Crystal record: Sr3PBr3 (Pm-3m)

This crystal was derived from Sr3SbBr3 (Pm-3m; itself a constructed crystal) by replacing Sb by P.

How was it computed?
Structure relaxed by HSE06 in our DFT code. Relaxed separately: r2SCAN (our DFT code) and r2SCAN+SOC (our DFT code).

Computing times, on virtual CPUs of a shared AMD EPYC server
Method | k-points | One run
HSE06 (our DFT code) | 4×4×4 | 30 s on 2 CPUs
r2SCAN (our DFT code) | 4×4×4 | 30 s on 1 CPU
r2SCAN+SOC (our DFT code) | 4×4×4 | 32 s on 2 CPUs
HISS (our DFT code) | 3×3×3 | 36 s on 1 CPU
One run is the wall time to compute the 7-atom cell from scratch, at fixed geometry with those k-points, plus any analysis of its bands, orbitals and charges, which differs between methods. Semilocal runs correct the energies, forces and stresses of HISS (our DFT code) for a coarse k-mesh, and a single run's time leaves them out.

The formation energy's elemental references include the Br2 molecule and orthorhombic P.

Where are the atoms?
The crystal is cubic (Pm-3m). Its primitive cell in JSON:
{"lattice_angstrom": [[6.2043, 0.0, 0.0], [0.0, 6.2043, 0.0], [0.0, 0.0, 6.2043]], "species": ["Br", "Br", "Br", "Sr", "Sr", "Sr", "P"], "fractional": [[0.5, 0.0, 0.0], [0.0, 0.5, 0.0], [0.0, 0.0, 0.5], [0.0, 0.5, 0.5], [0.5, 0.0, 0.5], [0.5, 0.5, 0.0], [0.5, 0.5, 0.5]]}

What is known of its stability?
At 0 K, HSE06 finds no imaginary vibration at the zone centre.

What does the calculation predict?
Property | Method and value
Band gap (eV) | HSE06 gives 2.32, r2SCAN gives 1.86, r2SCAN+SOC gives 1.85
Formation energy (eV/atom) | HSE06 gives −2.019, r2SCAN gives −2.167, r2SCAN+SOC gives −2.167
Volume per atom (Å³) | HSE06 gives 34.12, r2SCAN gives 34.03, r2SCAN+SOC gives 34.02
Harmonic-mean electron mass (m_e) | r2SCAN gives 0.416, r2SCAN+SOC gives 0.417

In HSE06 the gap is direct. Local-orbital PBEsol in the program CP2K disagrees on the harmonic-mean electron mass, giving 0.239 m_e.